Relaxed structures: Pm-3m Ba3SnO(100) on P63/mmc Ta2GaC(0001)

4 cells of Ba3SnO(100) on 14 of Ta2GaC(0001), with [010] along [1-100]; the film is strained by −0.3% and −1.4% in the plane and +0.8% along its normal. The learned potential PET-MAD placed the film on the substrate, for up to three pairs of terminations. DFT then relaxed up to 6 Å on each side of the interface, with the rest of the substrate held and the rest of the film rigid, and the same atoms of each slab alone.

The interface (36 Ba, 28 C, 28 Ga, 12 O, 12 Sn and 56 Ta atoms), relaxed in r2SCAN+rVV10:
172
Lattice="0 5.3634 0 -21.6761 0 0 0 0 40.96" pbc="T T F"
Ga -21.674 1.788 6.586
Ga -18.577 1.788 6.586
Ga -15.481 1.788 6.586
Ga -12.384 1.788 6.586
Ga -9.288 1.788 6.586
Ga -6.191 1.788 6.586
Ga -3.094 1.788 6.586
Ga -20.126 4.469 6.586
Ga -17.029 4.469 6.586
Ga -13.932 4.469 6.586
Ga -10.836 4.469 6.586
Ga -7.739 4.469 6.586
Ga -4.643 4.469 6.586
Ga -1.546 4.469 6.586
Ta -20.126 0.899 8.711
Ta -17.03 0.899 8.711
Ta -13.933 0.899 8.711
Ta -10.837 0.899 8.711
Ta -7.74 0.899 8.711
Ta -4.644 0.899 8.711
Ta -1.547 0.899 8.711
Ta -18.578 3.58 8.711
Ta -15.481 3.58 8.711
Ta -12.385 3.58 8.711
Ta -9.288 3.58 8.711
Ta -6.192 3.58 8.711
Ta -3.095 3.58 8.711
Ta 0.001 3.58 8.711
C -18.578 0.003 9.947
C -15.481 0.003 9.947
C -12.384 0.003 9.947
C -9.288 0.003 9.947
C -6.191 0.003 9.947
C -3.095 0.003 9.947
C 0.002 0.003 9.947
C -20.126 2.685 9.947
C -17.029 2.685 9.947
C -13.933 2.685 9.947
C -10.836 2.685 9.947
C -7.739 2.685 9.947
C -4.643 2.685 9.947
C -1.546 2.685 9.947
Ta -18.579 1.792 11.205
Ta -15.483 1.792 11.205
Ta -12.386 1.792 11.205
Ta -9.29 1.792 11.205
Ta -6.193 1.792 11.205
Ta -3.097 1.792 11.205
Ta 0 1.792 11.205
Ta -20.128 4.474 11.205
Ta -17.031 4.474 11.205
Ta -13.935 4.474 11.205
Ta -10.838 4.474 11.205
Ta -7.741 4.474 11.205
Ta -4.645 4.474 11.205
Ta -1.548 4.474 11.205
Ga -20.128 0.894 13.358
Ga -17.031 0.894 13.358
Ga -13.935 0.894 13.358
Ga -10.838 0.894 13.358
Ga -7.741 0.894 13.358
Ga -4.645 0.894 13.358
Ga -1.548 0.894 13.358
Ga -18.579 3.576 13.358
Ga -15.483 3.576 13.358
Ga -12.386 3.576 13.358
Ga -9.29 3.576 13.358
Ga -6.193 3.576 13.358
Ga -3.097 3.576 13.358
Ga 0 3.576 13.358
Ta -21.635 1.789 15.512
Ta -18.593 1.792 15.518
Ta -15.471 1.792 15.518
Ta -12.429 1.789 15.511
Ta -9.28 1.797 15.503
Ta -3.107 1.797 15.504
Ta -20.116 4.467 15.523
Ta -17.032 4.473 15.504
Ta -13.948 4.467 15.523
Ta -10.852 4.472 15.495
Ta -7.73 4.465 15.54
Ta -4.657 4.465 15.54
Ta -1.536 4.473 15.496
Ta -6.193 1.796 15.558
C -17.032 2.692 16.7
C -10.866 2.683 16.683
C -1.522 2.683 16.685
C -6.193 0.004 16.82
C -20.115 2.692 16.82
C -13.949 2.692 16.819
C -7.743 2.701 16.807
C -4.644 2.701 16.808
C -9.289 5.344 16.76
C -3.099 5.345 16.76
C -21.631 5.358 16.755
C -18.606 5.353 16.769
C -15.458 5.353 16.769
C -12.433 5.358 16.753
Ta -17.032 0.921 17.87
Ta -10.865 0.914 17.852
Ta -1.524 0.914 17.856
Ta -20.121 0.876 18.045
Ta -13.943 0.876 18.044
Ta -7.784 0.892 17.972
Ta -4.604 0.892 17.974
Ta -9.354 3.55 17.977
Ta -18.526 3.571 17.997
Ta -15.538 3.571 17.996
Ta -12.361 3.576 17.983
Ta -3.034 3.551 17.978
Ta -0.027 3.576 17.984
Ta -6.194 3.61 18.063
Sn -20.072 4.231 20.435
Sn -13.995 4.232 20.433
Sn -8.31 4.452 20.433
Sn -4.089 4.45 20.434
Ba -17.036 1.118 20.642
Ba -11.156 1.287 20.689
Ba -1.243 1.284 20.684
Ba -6.202 1.673 20.976
Ba -19.791 1.504 23.122
Ba -14.299 1.503 23.127
O -17.046 1.442 23.32
O -11.593 1.5 23.398
O -0.825 1.498 23.391
Ba -0.726 4.15 23.437
Ba -11.692 4.15 23.438
Ba -8.902 1.465 23.535
Ba -3.511 1.465 23.528
Ba -17.05 4.119 23.471
Ba -6.207 4.206 23.509
O -6.209 1.517 23.62
Ba -17.044 1.483 26.123
Ba -11.625 1.483 26.123
Ba -6.206 1.483 26.123
Ba -0.787 1.483 26.123
Sn -19.753 4.165 26.123
Sn -14.334 4.165 26.123
Sn -8.915 4.165 26.123
Sn -3.496 4.165 26.123
Ba -19.753 1.483 28.863
O -17.044 1.483 28.863
Ba -14.334 1.483 28.863
O -11.625 1.483 28.863
Ba -8.915 1.483 28.863
O -6.206 1.483 28.863
Ba -3.496 1.483 28.863
O -0.787 1.483 28.863
Ba -17.044 4.165 28.863
Ba -11.625 4.165 28.863
Ba -6.206 4.165 28.863
Ba -0.787 4.165 28.863
Ba -17.049 1.476 31.603
Ba -11.63 1.476 31.603
Ba -6.211 1.476 31.603
Ba -0.792 1.476 31.603
Sn -19.758 4.161 31.786
Sn -14.339 4.161 31.786
Sn -8.92 4.161 31.786
Sn -3.501 4.161 31.786
O -17.047 1.477 34.167
O -11.628 1.477 34.167
O -6.209 1.477 34.167
O -0.79 1.477 34.167
Ba -19.762 1.479 34.34
Ba -14.343 1.479 34.34
Ba -8.924 1.479 34.34
Ba -3.504 1.479 34.34
Ba -17.048 4.158 34.368
Ba -11.629 4.158 34.368
Ba -6.21 4.158 34.368
Ba -0.791 4.158 34.368

The strained slab of Pm-3m Ba3SnO(100) alone (36 Ba, 12 O and 12 Sn atoms), relaxed in r2SCAN+rVV10:
60
Lattice="0 5.3634 0 -21.6761 0 0 0 0 28" pbc="T T F"
Ba -17.058 1.508 7.1
Ba -11.638 1.508 7.1
Ba -6.219 1.508 7.1
Ba -0.801 1.508 7.099
Sn -19.767 4.19 7.614
Sn -14.348 4.19 7.614
Sn -8.929 4.19 7.614
Sn -3.51 4.19 7.614
O -17.057 1.508 9.908
O -11.638 1.507 9.908
O -6.219 1.507 9.908
O -0.8 1.507 9.909
Ba -19.766 1.508 9.962
Ba -14.347 1.508 9.962
Ba -8.928 1.508 9.963
Ba -3.509 1.508 9.963
Ba -17.058 4.19 9.962
Ba -11.639 4.189 9.962
Ba -6.219 4.189 9.961
Ba -0.8 4.189 9.962
Ba -17.055 1.506 12.717
Ba -11.636 1.506 12.717
Ba -6.217 1.506 12.717
Ba -0.798 1.506 12.717
Sn -19.765 4.188 12.717
Sn -14.346 4.188 12.717
Sn -8.927 4.188 12.717
Sn -3.508 4.188 12.717
Ba -19.765 1.506 15.458
O -17.055 1.506 15.458
Ba -14.346 1.506 15.458
O -11.636 1.506 15.458
Ba -8.927 1.506 15.458
O -6.217 1.506 15.458
Ba -3.508 1.506 15.458
O -0.798 1.506 15.458
Ba -17.055 4.188 15.458
Ba -11.636 4.188 15.458
Ba -6.217 4.188 15.458
Ba -0.798 4.188 15.458
Ba -17.06 1.5 18.198
Ba -11.641 1.5 18.198
Ba -6.222 1.5 18.198
Ba -0.803 1.5 18.198
Sn -19.77 4.185 18.381
Sn -14.351 4.185 18.381
Sn -8.932 4.185 18.381
Sn -3.513 4.185 18.381
O -17.059 1.5 20.762
O -11.64 1.5 20.762
O -6.221 1.5 20.762
O -0.802 1.5 20.762
Ba -19.773 1.502 20.934
Ba -14.354 1.502 20.934
Ba -8.935 1.502 20.934
Ba -3.516 1.502 20.934
Ba -17.06 4.181 20.962
Ba -11.641 4.181 20.962
Ba -6.222 4.181 20.962
Ba -0.803 4.181 20.962

The interface (36 Ba, 28 C, 28 Ga, 12 O, 12 Sn and 56 Ta atoms), relaxed in r2SCAN+rVV10:
172
Lattice="0 5.3634 0 -21.6761 0 0 0 0 43.2" pbc="T T F"
Ga -21.674 1.788 7.23
Ga -18.577 1.788 7.23
Ga -15.481 1.788 7.23
Ga -12.384 1.788 7.23
Ga -9.288 1.788 7.23
Ga -6.191 1.788 7.23
Ga -3.094 1.788 7.23
Ga -20.126 4.469 7.23
Ga -17.029 4.469 7.23
Ga -13.932 4.469 7.23
Ga -10.836 4.469 7.23
Ga -7.739 4.469 7.23
Ga -4.643 4.469 7.23
Ga -1.546 4.469 7.23
Ta -20.126 0.899 9.356
Ta -17.03 0.899 9.356
Ta -13.933 0.899 9.356
Ta -10.837 0.899 9.356
Ta -7.74 0.899 9.356
Ta -4.644 0.899 9.356
Ta -1.547 0.899 9.356
Ta -18.578 3.58 9.356
Ta -15.481 3.58 9.356
Ta -12.385 3.58 9.356
Ta -9.288 3.58 9.356
Ta -6.192 3.58 9.356
Ta -3.095 3.58 9.356
Ta 0.001 3.58 9.356
C -18.578 0.003 10.592
C -15.481 0.003 10.592
C -12.384 0.003 10.592
C -9.288 0.003 10.592
C -6.191 0.003 10.592
C -3.095 0.003 10.592
C 0.002 0.003 10.592
C -20.126 2.685 10.592
C -17.029 2.685 10.592
C -13.933 2.685 10.592
C -10.836 2.685 10.592
C -7.739 2.685 10.592
C -4.643 2.685 10.592
C -1.546 2.685 10.592
Ta -18.579 1.792 11.849
Ta -15.483 1.792 11.849
Ta -12.386 1.792 11.849
Ta -9.29 1.792 11.849
Ta -6.193 1.792 11.849
Ta -3.097 1.792 11.849
Ta 0 1.792 11.849
Ta -20.128 4.474 11.849
Ta -17.031 4.474 11.849
Ta -13.935 4.474 11.849
Ta -10.838 4.474 11.849
Ta -7.741 4.474 11.849
Ta -4.645 4.474 11.849
Ta -1.548 4.474 11.849
Ga -20.128 0.894 14.002
Ga -17.031 0.894 14.002
Ga -13.935 0.894 14.002
Ga -10.838 0.894 14.002
Ga -7.741 0.894 14.002
Ga -4.645 0.894 14.002
Ga -1.548 0.894 14.002
Ga -18.579 3.576 14.002
Ga -15.483 3.576 14.002
Ga -12.386 3.576 14.002
Ga -9.29 3.576 14.002
Ga -6.193 3.576 14.002
Ga -3.097 3.576 14.002
Ga 0 3.576 14.002
Ta -17.031 4.464 16.148
Ta -21.666 1.781 16.167
Ta -18.588 1.782 16.16
Ta -15.474 1.781 16.16
Ta -12.397 1.781 16.166
Ta -9.285 1.787 16.156
Ta -6.194 1.782 16.175
Ta -3.101 1.787 16.156
Ta -20.129 4.467 16.167
Ta -13.933 4.466 16.167
Ta -10.846 4.465 16.154
Ta -7.732 4.465 16.169
Ta -4.654 4.465 16.169
Ta -1.54 4.465 16.154
C -21.66 0 17.412
C -18.589 0 17.398
C -15.473 -0.001 17.398
C -12.403 0 17.411
C -9.29 0.001 17.394
C -6.194 0.002 17.434
C -3.097 0.001 17.394
C -20.127 2.672 17.415
C -17.031 2.677 17.388
C -13.935 2.672 17.416
C -10.848 2.677 17.394
C -7.736 2.677 17.414
C -4.651 2.677 17.413
C -1.537 2.678 17.394
Ta -17.031 0.887 18.575
Ta -10.847 0.889 18.582
Ta -7.758 0.892 18.625
Ta -4.629 0.892 18.623
Ta -1.54 0.89 18.583
Ta -18.569 3.574 18.592
Ta -15.493 3.574 18.593
Ta -12.386 3.575 18.619
Ta -9.302 3.568 18.581
Ta -6.193 3.571 18.648
Ta -3.085 3.567 18.58
Ta 0 3.575 18.621
Ta -20.114 0.887 18.662
Ta -13.947 0.887 18.663
Ba -19.766 3.576 21.917
Ba -14.258 3.576 21.918
Ba -17.01 0.88 21.959
Ba -11.546 0.893 21.989
Ba -0.804 0.892 21.992
Ba -8.83 3.575 21.962
Ba -3.522 3.574 21.964
Ba -6.176 0.906 22.073
O -19.813 0.886 22.327
O -14.229 0.885 22.325
O -8.812 0.888 22.424
O -3.546 0.888 22.427
Ba -19.719 0.892 24.784
Ba -14.309 0.893 24.785
Ba -8.913 0.889 24.845
Ba -3.441 0.888 24.846
Sn -17.014 3.571 24.793
Sn -11.602 3.57 24.824
Sn -0.752 3.57 24.827
Sn -6.178 3.569 24.862
O -19.725 0.89 27.593
Ba -17.015 0.89 27.593
O -14.306 0.89 27.593
Ba -11.596 0.89 27.593
O -8.887 0.89 27.593
Ba -6.177 0.89 27.593
O -3.468 0.89 27.593
Ba -0.758 0.89 27.593
Ba -19.725 3.572 27.593
Ba -14.306 3.572 27.593
Ba -8.887 3.572 27.593
Ba -3.468 3.572 27.593
Ba -19.725 0.89 30.333
Ba -14.306 0.89 30.333
Ba -8.887 0.89 30.333
Ba -3.468 0.89 30.333
Sn -17.015 3.572 30.333
Sn -11.596 3.572 30.333
Sn -6.177 3.572 30.333
Sn -0.758 3.572 30.333
Ba -17.016 0.895 33.053
Ba -11.597 0.895 33.053
Ba -6.178 0.895 33.053
Ba -0.759 0.895 33.053
Ba -19.723 3.578 33.062
Ba -14.304 3.578 33.062
Ba -8.885 3.578 33.062
Ba -3.466 3.578 33.062
O -19.73 0.892 33.211
O -14.311 0.892 33.211
O -8.892 0.892 33.211
O -3.473 0.892 33.211
Sn -17.017 3.576 35.511
Sn -11.598 3.576 35.511
Sn -6.179 3.576 35.511
Sn -0.76 3.576 35.511
Ba -19.73 0.891 35.985
Ba -14.31 0.891 35.985
Ba -8.892 0.891 35.985
Ba -3.472 0.891 35.985

The strained slab of Pm-3m Ba3SnO(100) alone (36 Ba, 12 O and 12 Sn atoms), relaxed in r2SCAN+rVV10:
60
Lattice="0 5.3634 0 -21.6761 0 0 0 0 28" pbc="T T F"
Ba -19.719 3.572 6.986
Ba -14.3 3.572 6.986
Ba -8.881 3.572 6.982
Ba -3.462 3.572 6.982
Ba -17.009 0.89 7.076
Ba -11.59 0.89 7.078
Ba -6.17 0.89 7.08
Ba -0.751 0.89 7.078
O -19.722 0.888 7.252
O -14.304 0.888 7.252
O -8.885 0.887 7.251
O -3.465 0.887 7.251
Sn -17.009 3.572 9.698
Sn -11.591 3.572 9.698
Sn -6.171 3.572 9.698
Sn -0.752 3.572 9.698
Ba -19.717 0.889 9.827
Ba -14.299 0.889 9.827
Ba -8.88 0.889 9.826
Ba -3.46 0.89 9.826
O -19.717 0.892 12.566
Ba -17.007 0.892 12.566
O -14.297 0.892 12.566
Ba -11.588 0.892 12.566
O -8.879 0.892 12.566
Ba -6.169 0.892 12.566
O -3.459 0.892 12.566
Ba -0.75 0.892 12.566
Ba -19.717 3.573 12.566
Ba -14.297 3.573 12.566
Ba -8.879 3.573 12.566
Ba -3.459 3.573 12.566
Ba -19.717 0.892 15.306
Ba -14.297 0.892 15.306
Ba -8.879 0.892 15.306
Ba -3.459 0.892 15.306
Sn -17.007 3.573 15.306
Sn -11.588 3.573 15.306
Sn -6.169 3.573 15.306
Sn -0.75 3.573 15.306
Ba -17.008 0.896 18.026
Ba -11.589 0.896 18.026
Ba -6.17 0.896 18.026
Ba -0.751 0.896 18.026
Ba -19.715 3.58 18.035
Ba -14.296 3.58 18.035
Ba -8.877 3.58 18.035
Ba -3.458 3.58 18.035
O -19.722 0.894 18.183
O -14.303 0.894 18.183
O -8.884 0.894 18.183
O -3.465 0.894 18.183
Sn -17.009 3.578 20.484
Sn -11.59 3.578 20.484
Sn -6.171 3.578 20.484
Sn -0.752 3.578 20.484
Ba -19.721 0.893 20.958
Ba -14.302 0.893 20.958
Ba -8.883 0.893 20.958
Ba -3.464 0.893 20.958

The interface (36 Ba, 28 C, 28 Ga, 12 O, 12 Sn and 56 Ta atoms), relaxed in r2SCAN+rVV10:
172
Lattice="0 5.3634 0 -21.6761 0 0 0 0 40.96" pbc="T T F"
Ta -21.672 1.79 6.703
Ta -18.576 1.79 6.703
Ta -15.479 1.79 6.703
Ta -12.382 1.79 6.703
Ta -9.286 1.79 6.703
Ta -6.189 1.79 6.703
Ta -3.093 1.79 6.703
Ta -20.124 4.471 6.703
Ta -17.027 4.471 6.703
Ta -13.931 4.471 6.703
Ta -10.834 4.471 6.703
Ta -7.737 4.471 6.703
Ta -4.641 4.471 6.703
Ta -1.544 4.471 6.703
C -21.672 0.001 7.973
C -18.575 0.001 7.973
C -15.478 0.001 7.973
C -12.382 0.001 7.973
C -9.285 0.001 7.973
C -6.189 0.001 7.973
C -3.092 0.001 7.973
C -20.123 2.683 7.973
C -17.027 2.683 7.973
C -13.93 2.683 7.973
C -10.834 2.683 7.973
C -7.737 2.683 7.973
C -4.64 2.683 7.973
C -1.544 2.683 7.973
Ta -20.126 0.896 9.212
Ta -17.029 0.896 9.212
Ta -13.933 0.896 9.212
Ta -10.836 0.896 9.212
Ta -7.739 0.896 9.212
Ta -4.643 0.896 9.212
Ta -1.546 0.896 9.212
Ta -18.578 3.577 9.212
Ta -15.481 3.577 9.212
Ta -12.384 3.577 9.212
Ta -9.288 3.577 9.212
Ta -6.191 3.577 9.212
Ta -3.095 3.577 9.212
Ta 0.002 3.577 9.212
Ga -18.579 1.788 11.344
Ga -15.483 1.788 11.344
Ga -12.386 1.788 11.344
Ga -9.29 1.788 11.344
Ga -6.193 1.788 11.344
Ga -3.097 1.788 11.344
Ga 0 1.788 11.344
Ga -20.128 4.47 11.344
Ga -17.031 4.47 11.344
Ga -13.935 4.47 11.344
Ga -10.838 4.47 11.344
Ga -7.741 4.47 11.344
Ga -4.645 4.47 11.344
Ga -1.548 4.47 11.344
Ta -20.131 0.887 13.486
Ta -17.03 0.877 13.488
Ta -13.934 0.866 13.481
Ta -10.838 0.877 13.489
Ta -7.737 0.886 13.486
Ta -4.645 0.896 13.491
Ta -1.547 0.896 13.491
Ta -18.578 3.587 13.483
Ta -15.482 3.567 13.491
Ta -12.386 3.568 13.491
Ta -9.291 3.587 13.484
Ta -6.192 3.578 13.496
Ta -3.096 3.602 13.489
Ta 0 3.579 13.495
C -20.149 2.699 14.72
C -17.023 2.694 14.716
C -13.935 2.666 14.719
C -10.845 2.695 14.717
C -7.72 2.697 14.72
C -4.666 2.711 14.728
C -1.526 2.712 14.727
C -18.576 5.348 14.748
C -15.482 5.324 14.73
C -12.386 5.324 14.734
C -9.292 5.346 14.749
C -6.189 5.355 14.722
C -0.003 5.357 14.722
C -3.096 0.005 14.761
Ta -15.483 1.749 15.903
Ta -18.588 1.818 15.877
Ta -12.386 1.754 15.9
Ta -9.281 1.815 15.878
Ta -3.095 1.852 15.879
Ta -6.191 1.76 15.954
Ta 0 1.761 15.957
Ta -13.936 4.432 15.995
Ta -20.144 4.478 15.998
Ta -17.03 4.451 16.022
Ta -10.838 4.451 16.027
Ta -7.723 4.476 15.998
Ta -4.654 4.492 16.019
Ta -1.538 4.494 16.018
Ga -17.124 1.178 18.011
Ga -10.762 1.193 18.014
Ga -13.915 0.824 18.141
Ga -8.072 0.942 18.141
Ga -19.81 0.963 18.136
Ga -4.449 1.159 18.068
Ga -1.748 1.151 18.072
Ga -21.583 3.237 18.131
Ga -6.294 3.231 18.133
Ga -15.401 3.264 18.162
Ga -12.487 3.29 18.159
Ga -18.618 3.602 18.19
Ga -9.24 3.58 18.185
Ga -3.096 3.784 18.215
Ba -5.98 5.184 20.425
Ba -0.188 5.189 20.425
Sn -3.083 2.172 20.46
Ba -16.462 5.001 20.542
Sn -19.257 2.33 20.594
Sn -13.905 2.34 20.6
Sn -8.565 2.336 20.599
Ba -11.33 4.979 20.553
Ba -3.075 5.032 23.216
Ba -16.616 2.321 23.329
Ba -11.206 2.317 23.334
Ba -5.779 2.356 23.28
Ba -0.366 2.358 23.284
Ba -19.315 5.025 23.305
Ba -8.505 5.022 23.317
O -5.779 5.033 23.301
O -0.371 5.035 23.3
O -16.626 5.003 23.367
Ba -13.91 4.973 23.358
O -11.197 5 23.372
Sn -19.33 2.333 26.001
Sn -13.91 2.333 26.001
Sn -8.492 2.333 26.001
Sn -3.072 2.333 26.001
Ba -16.62 5.015 26.001
Ba -11.201 5.015 26.001
Ba -5.782 5.015 26.001
Ba -0.363 5.015 26.001
Ba -16.62 2.333 28.741
Ba -11.201 2.333 28.741
Ba -5.782 2.333 28.741
Ba -0.363 2.333 28.741
Ba -19.33 5.015 28.741
O -16.62 5.015 28.741
Ba -13.91 5.015 28.741
O -11.201 5.015 28.741
Ba -8.492 5.015 28.741
O -5.782 5.015 28.741
Ba -3.072 5.015 28.741
O -0.363 5.015 28.741
Ba -16.625 5.008 31.481
Ba -11.206 5.008 31.481
Ba -5.787 5.008 31.481
Ba -0.368 5.008 31.481
Sn -19.334 2.33 31.664
Sn -13.915 2.33 31.664
Sn -8.496 2.33 31.664
Sn -3.077 2.33 31.664
O -16.624 5.008 34.045
O -11.205 5.008 34.045
O -5.786 5.008 34.045
O -0.367 5.008 34.045
Ba -16.624 2.327 34.246
Ba -11.205 2.327 34.246
Ba -5.786 2.327 34.246
Ba -0.367 2.327 34.246
Ba -19.338 5.011 34.218
Ba -13.919 5.011 34.218
Ba -8.5 5.011 34.218
Ba -3.081 5.011 34.218
